Relaxed structures from a DFT study of a Si dangling bond (backed by three C) near the interface of nitrided SiO2 on the polar faces of 4H-SiC

They can include metastable forms and reference structures, such as a clean host or a free molecule. Learned potentials proposed many of the starting structures, and made any amorphous part.

A periodic cell (C83H2N13O62Si122, charge -1), relaxed in r2SCAN:
282
Lattice="11.0972 0 0 -0.4268 11.089 0 -0.4669 -0.38 26.8402" pbc="T T T"
C 7.986 0.702 0.544
C 2.027 2.059 0.713
C 3.285 7.289 0.696
C 0.207 7.948 0.687
C 10.129 2.94 0.797
C 6.339 6.515 0.756
N 5.005 1.377 0.923
C 1.215 5.058 0.863
N 8.374 8.786 0.887
N 5.405 9.565 0.866
N 2.449 10.249 0.94
N 10.543 10.97 0.896
N 7.094 3.607 0.97
N 4.193 4.284 0.971
N 9.249 5.824 1.005
Si 9.729 1.135 1.311
Si 5.027 7.853 1.285
Si 1.993 8.551 1.335
Si 10.045 9.288 1.299
Si 7.103 10.007 1.258
Si 1.577 0.324 1.363
Si 6.68 1.902 1.354
Si 3.758 2.588 1.366
Si 0.763 3.332 1.428
Si 8.776 4.135 1.434
Si 5.841 4.776 1.439
Si 2.944 5.514 1.429
Si 8.048 7.075 1.407
Si 4.139 10.757 1.365
Si -0.159 6.249 1.468
C 1.578 0.378 3.249
C 9.683 1.133 3.212
C 6.71 1.855 3.242
C 4.993 7.772 3.198
C 1.992 8.496 3.229
C 10.125 9.238 3.209
C 7.128 10.028 3.185
C 4.142 10.732 3.249
C 3.713 2.59 3.258
C 0.746 3.333 3.291
C 8.831 4.087 3.298
C 5.855 4.827 3.301
C 2.882 5.563 3.293
C -0.12 6.287 3.316
C 7.979 7.056 3.278
Si 8.837 10.486 3.85
Si 6.276 0.139 3.883
Si 3.287 0.868 3.896
Si 0.3 1.604 3.888
Si 8.407 2.352 3.893
Si 5.426 3.089 3.903
Si 2.453 3.828 3.916
Si 10.547 4.56 3.925
Si 7.556 5.328 3.926
Si 4.583 6.062 3.909
Si 1.591 6.786 3.911
Si 9.689 7.538 3.909
Si 6.699 8.297 3.865
Si 3.71 9.005 3.868
Si 0.721 9.738 3.877
C 6.276 0.136 5.78
C 3.291 0.872 5.786
C 0.3 1.605 5.775
C 8.412 2.349 5.781
C 5.432 3.092 5.787
C 2.448 3.833 5.795
C 10.549 4.568 5.8
C 7.557 5.323 5.802
C 4.581 6.062 5.792
C 1.588 6.79 5.796
C 9.688 7.536 5.791
C 6.695 8.281 5.769
C 3.711 9.002 5.772
C 0.726 9.735 5.771
C 8.836 10.478 5.753
Si 1.581 0.369 6.402
Si 9.69 1.108 6.397
Si 6.707 1.858 6.42
Si 3.728 2.599 6.416
Si 0.736 3.334 6.411
Si 8.833 4.082 6.411
Si 5.852 4.823 6.427
Si 2.877 5.562 6.419
Si -0.127 6.303 6.415
Si 7.979 7.049 6.424
Si 4.995 7.783 6.424
Si 2.008 8.512 6.426
Si 10.117 9.257 6.416
Si 7.128 9.997 6.412
Si 4.142 10.727 6.418
C 1.585 0.364 8.279
C 9.691 1.103 8.271
C 6.706 1.862 8.304
C 3.734 2.603 8.29
C 0.737 3.336 8.286
C 8.827 4.087 8.277
C 5.849 4.822 8.31
C 2.879 5.561 8.292
C -0.132 6.309 8.284
C 7.981 7.045 8.31
C 4.993 7.777 8.309
C 2.006 8.512 8.317
C 10.118 9.259 8.305
C 7.127 9.994 8.3
C 4.141 10.726 8.31
Si -0.117 -0.107 8.94
Si 7.987 0.628 8.942
Si 4.999 1.365 8.945
Si 2.035 2.078 8.892
Si 10.093 2.837 8.871
Si 7.131 3.592 8.942
Si 1.165 5.095 8.895
Si 9.268 5.804 8.939
Si 4.146 4.328 8.954
Si 6.273 6.548 8.957
Si 3.288 7.279 8.963
Si 0.292 8.022 8.957
Si 8.411 8.771 8.952
Si 5.422 9.493 8.96
Si 2.431 10.234 8.96
C 2.046 2.068 10.75
C 10.088 2.834 10.716
C -0.108 -0.098 10.841
C 7.988 0.633 10.827
C 4.994 1.366 10.836
C 7.138 3.598 10.832
C 1.167 5.105 10.751
C 9.273 5.801 10.828
C 6.276 6.547 10.844
C 8.414 8.78 10.837
C 4.149 4.329 10.859
C 3.28 7.271 10.856
C 0.28 8.018 10.861
C 5.415 9.484 10.852
C 2.425 10.229 10.868
Si 0.733 3.334 11.157
Si 9.706 1.142 11.443
Si 6.704 1.871 11.449
Si 8.867 4.068 11.442
Si 1.591 0.393 11.509
Si 3.707 2.601 11.469
Si 5.869 4.829 11.491
Si 2.847 5.546 11.496
Si -0.124 6.275 11.493
Si 7.985 7.055 11.472
Si 4.995 7.754 11.53
Si 1.988 8.492 11.495
Si 10.114 9.279 11.486
Si 7.118 9.99 11.493
Si 4.146 10.723 11.474
C 0.737 3.326 12.88
C 9.729 1.171 13.339
C 6.683 1.888 13.316
C 8.008 7.054 13.307
C 7.115 10.017 13.349
C 3.691 2.611 13.377
C 8.903 4.049 13.356
C 5.906 4.839 13.402
C 2.825 5.501 13.431
C -0.122 6.251 13.444
C 4.953 7.719 13.411
C 1.964 8.489 13.379
C 10.111 9.312 13.392
C 4.141 10.711 13.361
C 1.595 0.417 13.498
Si 0.357 1.837 13.903
Si 8.409 2.36 13.928
Si 2.215 3.738 13.894
Si -0.375 4.384 13.9
Si 7.672 5.348 13.93
Si 3.696 8.972 13.934
Si 8.789 10.549 13.949
Si 6.271 0.147 13.951
Si 3.341 0.884 14.013
Si 5.428 3.135 13.992
Si 9.664 7.577 13.953
Si 4.554 5.986 14.056
Si 1.569 6.734 14.082
Si 0.713 9.743 14.074
Si 6.691 8.253 14.251
C 0.735 3.301 15.199
O 3.642 0.974 15.642
O 8.393 2.196 15.57
O 7.981 5.413 15.551
O 3.479 8.963 15.56
O 8.583 10.753 15.595
N 6.309 0.419 15.7
O 4.526 5.675 15.7
N 9.538 7.762 15.674
N 5.377 3.108 15.758
N 0.735 9.443 15.832
N 1.634 6.806 15.869
Si 7.933 0.753 16.192
Si 5.067 1.468 16.294
H 0.718 3.278 16.288
Si 2.134 8.451 16.294
Si 8.99 6.319 16.428
Si 5.008 4.503 16.726
O 10.366 5.446 16.725
Si -0.621 8.776 16.702
Si 0.614 6.268 17.18
O 6.12 5.176 17.714
O 0.04 7.696 17.743
O 7.93 0.875 17.778
O 3.917 3.938 17.839
O 8.243 6.764 17.765
O 2.593 8.438 17.827
O 9.755 9.685 17.84
O 4.911 1.521 17.917
Si 6.88 6.355 18.508
O 1.17 5.666 18.613
Si 4.002 2.595 18.75
O 5.964 7.679 18.697
O 0.288 0.649 18.829
O 2.518 1.997 18.978
Si 10.01 10.472 19.218
Si 7.628 0.391 19.275
O 6.036 10.347 19.339
Si 2.475 8.86 19.362
O 2.084 10.43 19.399
Si 1.725 0.746 19.574
Si 5.542 8.839 19.739
O 9.011 -0.225 19.806
O 7.431 5.812 19.93
Si 0.686 6.387 20.019
O 3.953 8.781 20.001
O 7.409 1.739 20.143
O 10.143 6.226 20.122
O 1.44 7.845 20.107
O 4.627 2.812 20.221
O -0.379 9.809 20.563
Si 8.801 5.529 20.741
O 8.927 3.9 20.869
O 6.227 8.447 21.148
O 1.407 0.874 21.176
Si 7.92 2.714 21.34
O 1.191 5.657 21.387
Si 5.129 2.617 21.738
Si 0.206 10.676 21.826
O 6.549 3.384 21.913
O 5.436 1.073 22.153
O 8.567 6.145 22.212
O 7.589 10.429 22.165
O 8.655 1.84 22.498
Si 6.601 9.206 22.504
O 10.523 0.039 22.779
O 3.987 3.118 22.754
O 1.262 9.909 22.794
Si 8.969 0.33 23
Si 1.291 5.783 22.988
O 5.306 9.81 23.255
O 2.343 6.923 23.442
Si 5.279 0.24 23.531
O 1.831 4.375 23.542
Si 7.726 6.612 23.486
O 7.333 8.166 23.459
O 6.393 5.708 23.662
O -0.1 6.125 23.729
O 3.717 0.229 23.869
Si 3.183 3.663 24.034
Si 2.034 10.36 24.152
O 8.62 0.014 24.57
O 4.586 7.32 24.69
O 6.138 0.871 24.775
O 4.196 4.683 24.778
Si 5.294 5.864 24.827
O 8.633 6.53 24.803
Si 2.988 7.525 24.787
O 2.57 9.061 24.926
O 1.503 0.133 25.12
O 2.645 2.536 25.064
Si 10.124 6.05 25.091
O -0.056 2.159 25.206
O 8.267 2.369 25.347
Si 7.599 0.866 25.513
O 9.981 4.467 25.457
Si 1.422 1.653 25.68
Si 9.732 2.91 25.821
O 2.525 6.704 26.117
O -0.291 7.145 26.114
O 6.128 5.866 26.204
H 0.793 4.685 26.613

A periodic cell (C83H2N13O62Si122, charge +1), relaxed in HSE06:
282
Lattice="11.0972 0 0 -0.4268 11.089 0 -0.4669 -0.38 26.8402" pbc="T T T"
C 7.991 0.7 0.563
C 2.033 2.06 0.732
C 3.29 7.291 0.705
C 0.207 7.944 0.694
C 10.132 2.938 0.821
C 6.339 6.516 0.765
C 1.217 5.058 0.886
N 8.376 8.786 0.913
N 5.408 9.566 0.894
N 10.547 10.969 0.922
N 5.01 1.376 0.951
N 7.098 3.607 0.997
N 4.197 4.283 0.999
N 9.25 5.823 1.034
N 2.453 10.248 0.966
Si 9.733 1.133 1.325
Si 5.029 7.853 1.301
Si 1.994 8.549 1.346
Si 10.049 9.286 1.312
Si 7.106 10.007 1.273
Si 1.58 0.323 1.375
Si 6.685 1.901 1.368
Si 3.763 2.588 1.381
Si 0.768 3.33 1.442
Si 2.949 5.516 1.442
Si 8.049 7.076 1.419
Si 4.142 10.757 1.382
Si 8.778 4.135 1.45
Si 5.845 4.777 1.453
Si -0.158 6.248 1.483
C 9.687 1.133 3.23
C 4.995 7.773 3.216
C 1.994 8.496 3.244
C 10.129 9.238 3.225
C 7.132 10.029 3.203
C 1.581 0.378 3.266
C 6.714 1.855 3.26
C 3.716 2.591 3.277
C 0.749 3.333 3.31
C 8.834 4.087 3.318
C 5.859 4.828 3.32
C 2.885 5.564 3.311
C -0.117 6.287 3.335
C 7.98 7.057 3.295
C 4.144 10.733 3.269
Si 6.279 0.14 3.888
Si 3.289 0.869 3.901
Si 0.303 1.604 3.894
Si 8.41 2.352 3.899
Si 5.43 3.089 3.907
Si 2.457 3.829 3.922
Si 10.55 4.56 3.931
Si 7.559 5.328 3.931
Si 4.586 6.063 3.914
Si 1.593 6.787 3.916
Si 9.692 7.538 3.913
Si 6.701 8.298 3.868
Si 3.711 9.005 3.872
Si 0.725 9.738 3.881
Si 8.841 10.486 3.853
C 6.278 0.138 5.791
C 3.292 0.873 5.797
C 0.303 1.607 5.788
C 8.415 2.35 5.794
C 5.435 3.093 5.798
C 2.45 3.834 5.808
C 10.552 4.568 5.813
C 7.56 5.324 5.813
C 4.583 6.063 5.804
C 1.59 6.791 5.808
C 9.691 7.537 5.802
C 6.697 8.283 5.78
C 3.713 9.004 5.782
C 0.73 9.736 5.781
C 8.839 10.479 5.763
Si 1.584 0.37 6.397
Si 9.693 1.109 6.392
Si 6.709 1.86 6.415
Si 3.73 2.6 6.411
Si 0.739 3.335 6.409
Si 8.836 4.083 6.405
Si 5.854 4.822 6.419
Si 2.878 5.563 6.415
Si -0.125 6.304 6.408
Si 7.982 7.05 6.414
Si 4.996 7.784 6.414
Si 2.01 8.513 6.421
Si 10.121 9.258 6.408
Si 7.132 9.999 6.402
Si 4.143 10.729 6.41
C 1.587 0.366 8.282
C 9.693 1.105 8.277
C 6.708 1.864 8.311
C 3.736 2.604 8.294
C 0.739 3.338 8.296
C 8.83 4.089 8.283
C 5.85 4.821 8.313
C 2.881 5.563 8.299
C -0.13 6.31 8.29
C 7.984 7.045 8.315
C 4.995 7.779 8.314
C 2.009 8.512 8.326
C 10.124 9.262 8.307
C 7.13 9.997 8.304
C 4.141 10.729 8.313
Si -0.112 -0.103 8.929
Si 7.99 0.633 8.923
Si 4.999 1.368 8.934
Si 2.038 2.08 8.884
Si 10.096 2.839 8.862
Si 7.134 3.593 8.931
Si 4.146 4.327 8.944
Si 1.167 5.097 8.887
Si 9.274 5.803 8.921
Si 6.274 6.544 8.928
Si 3.289 7.28 8.947
Si 0.295 8.023 8.946
Si 8.418 8.775 8.923
Si 5.421 9.499 8.93
Si 2.431 10.238 8.949
C 2.047 2.07 10.748
C 10.087 2.838 10.714
C -0.106 -0.094 10.838
C 7.993 0.642 10.831
C 4.994 1.368 10.833
C 7.141 3.6 10.83
C 1.168 5.113 10.752
C 9.28 5.797 10.833
C 6.277 6.544 10.836
C 8.419 8.781 10.827
C 5.416 9.489 10.842
C 4.148 4.33 10.857
C 3.278 7.271 10.87
C 0.281 8.019 10.86
C 2.425 10.231 10.865
Si 0.735 3.338 11.141
Si 9.718 1.149 11.432
Si 6.697 1.878 11.437
Si 8.868 4.06 11.436
Si 8.002 7.04 11.385
Si 4.983 7.754 11.443
Si 7.127 10.012 11.405
Si 1.592 0.4 11.499
Si 3.704 2.602 11.459
Si 5.863 4.816 11.473
Si 2.845 5.537 11.491
Si -0.114 6.28 11.488
Si 1.983 8.502 11.485
Si 10.127 9.286 11.467
Si 4.136 10.734 11.455
C 0.733 3.336 12.866
C 9.728 1.175 13.332
C 6.685 1.883 13.307
C 8.007 7.054 13.293
C 7.111 10.016 13.347
C 4.135 10.716 13.348
C 3.688 2.617 13.368
C 8.903 4.052 13.357
C 5.905 4.829 13.39
C 2.826 5.507 13.43
C -0.131 6.258 13.445
C 1.971 8.486 13.369
C 10.115 9.317 13.379
C 1.591 0.421 13.488
C 4.975 7.725 13.452
Si 6.702 8.267 13.623
Si 0.362 1.847 13.891
Si 8.407 2.358 13.926
Si 2.209 3.738 13.885
Si -0.371 4.385 13.902
Si 7.656 5.314 13.923
Si 3.669 9.005 13.937
Si 8.826 10.564 13.947
Si 6.237 0.177 13.951
Si 3.329 0.897 14.004
Si 5.418 3.123 13.994
Si 9.694 7.597 13.964
Si 4.55 5.935 14.069
Si 1.566 6.736 14.09
Si 0.722 9.749 14.067
C 0.735 3.302 15.183
O 7.943 5.488 15.524
O 3.64 0.97 15.622
O 8.387 2.191 15.562
O 3.481 8.938 15.553
O 8.531 10.738 15.568
N 6.295 0.413 15.685
O 4.554 5.669 15.701
N 9.468 7.805 15.665
N 5.375 3.105 15.752
N 0.729 9.425 15.804
N 1.628 6.798 15.861
Si 7.915 0.762 16.195
Si 5.049 1.47 16.297
H 0.721 3.271 16.27
Si 2.121 8.439 16.295
Si 8.982 6.338 16.434
Si 5.017 4.49 16.749
O 10.352 5.461 16.672
Si -0.627 8.791 16.697
Si 0.603 6.261 17.179
O 6.131 5.178 17.709
O 8.21 6.783 17.746
O 0.015 7.688 17.705
O 7.903 0.866 17.768
O 3.928 3.926 17.844
O 2.573 8.438 17.817
O 9.782 9.715 17.821
O 4.898 1.517 17.906
Si 6.875 6.35 18.538
O 1.142 5.661 18.602
O 5.954 7.671 18.699
O 0.271 0.671 18.835
Si 3.993 2.582 18.765
O 2.509 1.987 18.955
Si 10.012 10.484 19.225
Si 7.612 0.374 19.274
O 6.018 10.334 19.304
Si 2.454 8.861 19.359
O 2.058 10.425 19.371
Si 1.714 0.747 19.575
Si 5.525 8.839 19.744
O 8.989 -0.266 19.77
O 7.446 5.807 19.933
Si 0.676 6.374 20.032
O 3.935 8.775 19.978
O 7.41 1.719 20.135
O 10.139 6.202 20.119
O 1.415 7.838 20.075
O 4.615 2.779 20.228
O -0.378 9.833 20.565
O 8.922 3.874 20.848
Si 8.807 5.501 20.758
O 6.208 8.466 21.146
O 1.418 0.878 21.171
Si 7.913 2.698 21.336
O 1.19 5.669 21.398
Si 5.126 2.607 21.751
Si 0.209 10.694 21.837
O 6.543 3.381 21.885
O 5.445 1.073 22.177
O 8.572 6.101 22.227
O 7.617 10.412 22.16
O 8.635 1.83 22.498
Si 6.615 9.204 22.508
O 10.526 0.067 22.777
O 3.991 3.118 22.76
O 1.261 9.93 22.802
Si 8.968 0.328 23.007
Si 1.295 5.777 23.004
O 5.338 9.815 23.272
O 7.349 8.144 23.43
O 1.841 4.365 23.53
Si 7.736 6.594 23.497
O 2.341 6.915 23.461
Si 5.291 0.236 23.555
O 6.403 5.698 23.689
O -0.09 6.11 23.755
O 3.731 0.213 23.885
Si 3.188 3.662 24.039
Si 2.037 10.362 24.165
O 8.617 0.013 24.571
O 4.585 7.316 24.691
O 6.143 0.868 24.799
O 4.197 4.683 24.783
Si 5.293 5.864 24.839
O 8.645 6.534 24.81
Si 2.99 7.524 24.799
O 2.557 9.054 24.931
O 1.516 0.14 25.136
O 2.648 2.544 25.076
Si 10.129 6.047 25.11
O -0.046 2.168 25.234
O 8.28 2.361 25.37
Si 7.606 0.864 25.524
O 9.98 4.471 25.493
Si 1.431 1.659 25.692
Si 9.74 2.911 25.842
O 2.544 6.717 26.143
O -0.295 7.137 26.145
O 6.106 5.873 26.228
H 0.788 4.683 26.637

A periodic cell (C83H2N13O62Si122, net moment 1 μB), relaxed in HSE06:
282
Lattice="11.0972 0 0 -0.4268 11.089 0 -0.4669 -0.38 26.8402" pbc="T T T"
C 7.991 0.7 0.56
C 2.034 2.061 0.73
C 3.29 7.291 0.705
C 0.206 7.944 0.694
C 10.132 2.939 0.819
C 6.338 6.517 0.765
N 5.009 1.376 0.949
C 1.216 5.058 0.884
N 8.376 8.786 0.911
N 5.408 9.566 0.892
N 10.547 10.969 0.92
N 7.098 3.607 0.994
N 4.196 4.284 0.996
N 9.249 5.823 1.03
N 2.453 10.248 0.964
Si 9.733 1.133 1.327
Si 5.028 7.854 1.305
Si 1.994 8.549 1.348
Si 10.048 9.286 1.315
Si 7.106 10.007 1.276
Si 1.58 0.323 1.378
Si 6.684 1.901 1.37
Si 3.763 2.588 1.384
Si 0.768 3.331 1.443
Si 2.948 5.516 1.443
Si 8.048 7.076 1.422
Si 4.141 10.757 1.385
Si 8.777 4.135 1.453
Si 5.844 4.777 1.455
Si -0.159 6.248 1.485
C 9.686 1.132 3.228
C 4.994 7.773 3.215
C 1.993 8.496 3.243
C 10.128 9.237 3.224
C 7.131 10.029 3.201
C 1.58 0.378 3.265
C 6.713 1.855 3.258
C 3.715 2.59 3.276
C 0.749 3.332 3.308
C 8.833 4.087 3.316
C 5.858 4.828 3.318
C 2.884 5.564 3.309
C -0.118 6.287 3.333
C 7.979 7.056 3.294
C 4.144 10.732 3.268
Si 6.278 0.14 3.892
Si 3.289 0.869 3.905
Si 0.302 1.603 3.897
Si 8.409 2.351 3.902
Si 5.429 3.089 3.911
Si 2.456 3.829 3.925
Si 10.55 4.56 3.934
Si 7.559 5.328 3.934
Si 4.585 6.063 3.918
Si 1.593 6.786 3.92
Si 9.69 7.538 3.917
Si 6.7 8.298 3.873
Si 3.711 9.005 3.877
Si 0.724 9.738 3.885
Si 8.84 10.486 3.857
C 6.277 0.137 5.79
C 3.292 0.872 5.796
C 0.302 1.606 5.786
C 8.414 2.349 5.792
C 5.434 3.093 5.797
C 2.45 3.834 5.806
C 10.551 4.568 5.811
C 7.559 5.324 5.812
C 4.582 6.063 5.802
C 1.59 6.79 5.806
C 9.689 7.537 5.8
C 6.696 8.282 5.778
C 3.712 9.003 5.782
C 0.729 9.735 5.78
C 8.838 10.478 5.761
Si 1.583 0.369 6.402
Si 9.692 1.108 6.397
Si 6.708 1.859 6.421
Si 3.73 2.599 6.416
Si 0.738 3.334 6.413
Si 8.835 4.083 6.41
Si 5.854 4.823 6.426
Si 2.878 5.563 6.42
Si -0.126 6.304 6.413
Si 7.98 7.05 6.423
Si 4.996 7.784 6.422
Si 2.009 8.512 6.427
Si 10.119 9.257 6.415
Si 7.13 9.998 6.41
Si 4.143 10.728 6.417
C 1.586 0.364 8.281
C 9.692 1.103 8.274
C 6.707 1.863 8.308
C 3.735 2.603 8.293
C 0.738 3.337 8.293
C 8.828 4.088 8.28
C 5.849 4.822 8.313
C 2.88 5.562 8.296
C -0.131 6.309 8.288
C 7.983 7.045 8.314
C 4.994 7.778 8.312
C 2.007 8.511 8.323
C 10.121 9.261 8.307
C 7.128 9.995 8.303
C 4.141 10.727 8.313
Si -0.115 -0.105 8.934
Si 7.988 0.63 8.932
Si 4.999 1.366 8.939
Si 2.037 2.078 8.886
Si 10.094 2.837 8.864
Si 7.133 3.593 8.936
Si 4.146 4.327 8.949
Si 1.166 5.097 8.889
Si 9.271 5.804 8.93
Si 6.273 6.547 8.944
Si 8.414 8.773 8.938
Si 5.422 9.495 8.947
Si 3.289 7.279 8.957
Si 0.293 8.022 8.951
Si 2.431 10.236 8.955
C 2.047 2.068 10.746
C 10.086 2.836 10.712
C 1.167 5.11 10.748
C -0.107 -0.096 10.838
C 7.99 0.636 10.826
C 4.994 1.367 10.833
C 7.139 3.599 10.829
C 9.275 5.8 10.828
C 6.276 6.546 10.838
C 8.416 8.781 10.83
C 5.415 9.485 10.846
C 4.148 4.33 10.856
C 3.281 7.271 10.861
C 0.28 8.018 10.858
C 2.424 10.23 10.864
Si 0.734 3.336 11.139
Si 9.71 1.145 11.433
Si 6.701 1.874 11.437
Si 8.868 4.065 11.434
Si 7.993 7.048 11.426
Si 7.121 10.001 11.448
Si 1.591 0.396 11.501
Si 3.706 2.601 11.46
Si 5.866 4.823 11.477
Si 2.846 5.542 11.489
Si -0.12 6.277 11.486
Si 4.989 7.753 11.492
Si 1.986 8.496 11.484
Si 10.119 9.282 11.473
Si 4.141 10.727 11.46
C 0.735 3.331 12.863
C 9.729 1.173 13.33
C 6.684 1.887 13.305
C 8.009 7.053 13.287
C 7.112 10.02 13.333
C 4.137 10.713 13.349
C 3.688 2.614 13.367
C 8.905 4.051 13.352
C 5.906 4.834 13.391
C 2.825 5.503 13.426
C -0.128 6.253 13.439
C 4.963 7.72 13.417
C 1.967 8.485 13.369
C 10.111 9.315 13.38
C 1.592 0.419 13.487
Si 6.254 0.165 13.941
Si 0.359 1.843 13.886
Si 8.408 2.359 13.919
Si 2.211 3.737 13.879
Si -0.372 4.383 13.891
Si 7.666 5.332 13.918
Si 6.707 8.264 13.941
Si 3.681 8.985 13.928
Si 8.804 10.558 13.94
Si 3.335 0.891 14
Si 5.422 3.13 13.986
Si 9.679 7.585 13.951
Si 4.551 5.96 14.055
Si 1.566 6.733 14.079
Si 0.717 9.745 14.062
C 0.734 3.301 15.176
O 7.957 5.459 15.53
O 3.479 8.944 15.549
O 3.641 0.973 15.622
O 8.389 2.192 15.557
O 8.55 10.743 15.573
N 6.299 0.416 15.682
N 5.374 3.107 15.748
O 4.547 5.672 15.694
N 9.496 7.787 15.663
N 0.731 9.43 15.806
N 1.627 6.799 15.858
Si 7.92 0.758 16.183
Si 5.056 1.47 16.285
H 0.718 3.273 16.263
Si 2.124 8.441 16.282
Si 8.985 6.329 16.424
Si 5.014 4.495 16.732
O 10.356 5.454 16.689
Si -0.622 8.783 16.69
Si 0.605 6.264 17.173
O 6.125 5.178 17.707
O 8.22 6.775 17.745
O 0.024 7.69 17.713
O 7.912 0.871 17.762
O 3.928 3.931 17.838
O 2.575 8.438 17.81
O 9.784 9.705 17.823
O 4.902 1.518 17.9
Si 6.877 6.35 18.52
O 1.149 5.664 18.602
Si 3.996 2.584 18.75
O 5.959 7.672 18.698
O 0.273 0.669 18.832
O 2.512 1.989 18.952
Si 10.012 10.481 19.216
Si 7.618 0.377 19.261
Si 2.458 8.861 19.347
O 6.023 10.338 19.305
O 2.061 10.426 19.373
Si 1.716 0.748 19.566
Si 5.528 8.841 19.733
O 8.993 -0.259 19.77
O 7.443 5.809 19.926
Si 0.678 6.381 20.021
O 3.938 8.78 19.973
O 7.41 1.719 20.131
O 10.14 6.207 20.12
O 1.422 7.842 20.078
O 4.612 2.779 20.221
O -0.38 9.835 20.564
Si 8.804 5.506 20.746
O 8.921 3.878 20.844
O 6.205 8.469 21.143
O 1.419 0.882 21.165
Si 7.912 2.7 21.327
O 1.188 5.674 21.393
Si 5.125 2.607 21.74
Si 0.209 10.699 21.829
O 6.542 3.381 21.88
O 5.443 1.074 22.174
O 8.568 6.101 22.22
O 7.62 10.412 22.16
O 8.634 1.834 22.493
Si 6.616 9.206 22.501
O 10.528 0.074 22.773
O 3.992 3.118 22.755
O 1.26 9.936 22.799
Si 8.97 0.333 23.002
Si 1.292 5.78 22.997
O 5.34 9.818 23.271
O 7.347 8.145 23.426
O 1.842 4.368 23.523
Si 7.735 6.594 23.489
O 2.337 6.918 23.459
Si 5.293 0.239 23.551
O 6.402 5.699 23.687
O -0.091 6.11 23.753
O 3.733 0.215 23.884
Si 3.188 3.664 24.032
Si 2.036 10.366 24.16
O 8.619 0.018 24.567
O 4.582 7.318 24.682
O 6.145 0.871 24.796
O 4.196 4.686 24.777
Si 5.291 5.867 24.836
O 8.645 6.535 24.803
Si 2.988 7.526 24.796
O 2.555 9.057 24.925
O 1.517 0.144 25.132
O 2.647 2.546 25.07
Si 10.128 6.048 25.109
O -0.045 2.171 25.232
O 8.281 2.363 25.368
Si 7.607 0.865 25.524
O 9.978 4.472 25.489
Si 1.432 1.662 25.692
Si 9.74 2.913 25.843
O 2.546 6.72 26.141
O -0.297 7.139 26.142
O 6.102 5.878 26.225
H 0.788 4.684 26.635
